Relaxed structures from a DFT study of an interstitial O2 molecule in amorphous InGaZnO4 of low density (5.53 g/cm³)

They can include metastable forms and reference structures, such as a clean host or a free molecule. Learned potentials proposed many of the starting structures, and made any amorphous part.

A periodic cell (Ga24In24O98Zn24, charge -2), relaxed in HSE06:
170
Lattice="12.9385 0 0 0 12.9385 0 0 0 12.9385" pbc="T T T"
O 4.783 5.01 0.012
O 9.114 11.648 0.002
O 1.125 8.148 0.332
Ga 7.38 11.16 0.351
Ga 3.007 0.542 0.526
O 12.24 6.126 0.537
O 4.053 9.969 0.519
O 9.546 7.277 0.61
O 1.196 12.918 0.647
O 5.587 2.132 0.842
O 7.387 5.056 0.823
O 2.223 5.356 0.865
Ga 9.345 0.364 0.977
Zn 0.575 1.795 1.04
O 2.643 2.365 1.149
O 12.531 4.796 1.063
O 5.622 7.592 1.335
In 12.731 11.439 1.384
O 11.139 12.861 1.4
Zn 6.147 3.785 1.633
In 4.082 6.211 1.587
Zn 10.832 8.181 1.598
O 1.696 10.322 1.675
O 4.17 12.726 1.673
O 7.646 12.867 1.798
O 6.926 10.338 1.942
In 10.874 3.583 2.018
In 8.493 6.27 2.117
O 11.963 9.525 2.205
Ga 0.97 5.185 2.272
In 1.12 8.406 2.436
In 3.635 10.849 2.38
In 5.822 0.865 2.539
O 9.623 1.865 2.494
O 12.45 2.264 2.452
Ga 6.296 8.788 2.615
Ga 3.202 3.122 2.788
O 4.553 4.455 2.794
O 2.959 7.4 2.833
O 9.152 4.497 2.904
O 0.249 6.624 3.109
Zn 11.102 0.523 3.269
O 6.765 2.739 3.328
O 10.253 7.226 3.284
O 1.712 3.973 3.421
O 7.388 7.503 3.408
Zn 7.744 11.635 3.361
O 4.182 1.88 3.711
Ga 8.57 2.907 3.65
O 4.876 9.48 3.673
O 12.576 11.785 3.679
O 11.714 4.402 3.807
Ga 11.591 6.186 4.002
Ga 12.188 10.034 4.04
Zn 3.954 7.798 4.345
O 3.427 11.755 4.25
O 6.186 12.59 4.267
In 0.122 2.867 4.426
Zn 9.121 8.398 4.394
O 0.759 9.065 4.393
O 8.201 10.107 4.459
O 9.65 12.487 4.459
Ga 3.216 0.582 4.656
O 1.508 1.192 4.651
In 5.454 3.652 4.783
O 11.738 1.334 5.036
Zn 4.992 10.898 5.101
O 10.853 9.683 5.234
Zn 6.949 6.74 5.314
O 8.987 2.635 5.419
O 7.021 4.839 5.448
Ga 9.439 10.98 5.48
O 5.103 7.117 5.648
In 0.189 12.708 5.556
O 11.979 6.62 5.725
Zn 0.717 7.679 5.744
O 3.694 3.92 5.852
O 8.582 7.456 5.996
In 9.971 0.919 6.115
In 6.252 0.366 6.237
O 2.402 6.804 6.251
O 3.957 0.814 6.364
O 0.133 3.953 6.369
O 6.104 2.438 6.51
Zn 2.105 4.875 6.494
O 1.608 11.509 6.585
O 11.474 11.919 6.821
O 8.221 12.852 6.769
In 8.041 3.77 6.894
O 5.563 11.36 6.872
Ga 11.85 5.323 6.991
Ga 3.993 7.341 7.087
O 3.943 9.203 7.2
O 9.181 10.243 7.247
O 0.279 8.816 7.277
In 11.465 9.89 7.411
O 0.655 0.886 7.474
In 4.144 2.787 7.504
Ga 8.843 8.371 7.489
O 10.218 4.752 7.621
In 2.579 0.019 7.723
Zn 12.612 2.552 7.667
In 2.021 9.889 7.735
O 10.906 1.486 7.95
Zn 8.188 11.62 8.208
O 2.403 4.235 8.329
O 10.526 8.141 8.257
O 12.898 5.943 8.372
Ga 4.929 10.408 8.425
O 8.091 2.445 8.57
O 7.492 8.112 8.672
In 12.229 12.741 8.72
O 7.728 5.039 8.782
O 4.5 6.649 8.751
O 3.328 11.361 8.911
O 3.288 1.509 8.975
Zn 0.314 7.719 8.963
O 5.192 3.704 9.107
Zn 6.474 6.522 9.233
O 12.415 10.694 9.208
Ga 9.543 5.032 9.322
O 2.052 8.518 9.267
O 6.555 11.16 9.324
O 0.128 3.124 9.505
Ga 1.002 4.883 9.462
In 9.635 1.488 9.624
Ga 6.862 3.252 9.662
Zn 3.727 4.82 9.712
O 4.99 9.15 9.904
O 8.617 12.595 9.892
Ga 3.554 7.826 10.028
O 0.962 0.003 10.145
Ga 10.482 8.165 10.118
O 10.011 3.484 10.34
In 7.343 9.345 10.278
In 1.638 1.945 10.39
O 2.339 6.048 10.397
O 11.094 0.215 10.505
O 6.277 1.452 10.468
O 9.986 6.396 10.531
O 9.47 9.65 10.499
Ga 6.874 12.611 10.481
Zn 4.412 1.79 10.628
O 12.269 8.325 10.646
Zn 2.601 11.876 10.689
Ga 12.89 10.076 10.903
O 3.112 3.267 11.059
O 0.031 5.174 11.085
O 6.312 6.919 11.203
O 7.178 3.977 11.325
Zn 10.071 11.463 11.293
In 11.841 3.515 11.385
O 1.701 10.363 11.442
O 3.287 0.499 11.659
Zn 12.648 0.067 11.776
O 3.421 7.911 11.896
O 0.135 2.031 12.081
Ga 6.428 5.425 12.221
In 1.229 6.436 12.182
O 7.028 9.622 12.233
O 12.061 11.118 12.199
O 6.398 12.332 12.201
Zn 8.755 3.415 12.268
Zn 10.491 6.036 12.423
In 5.309 8.575 12.434
O 8.732 1.528 12.546
Zn 6.794 1.287 12.624
Zn 3.267 3.808 12.844
Ga 2.416 9.406 12.828
O 10.396 4.096 12.919
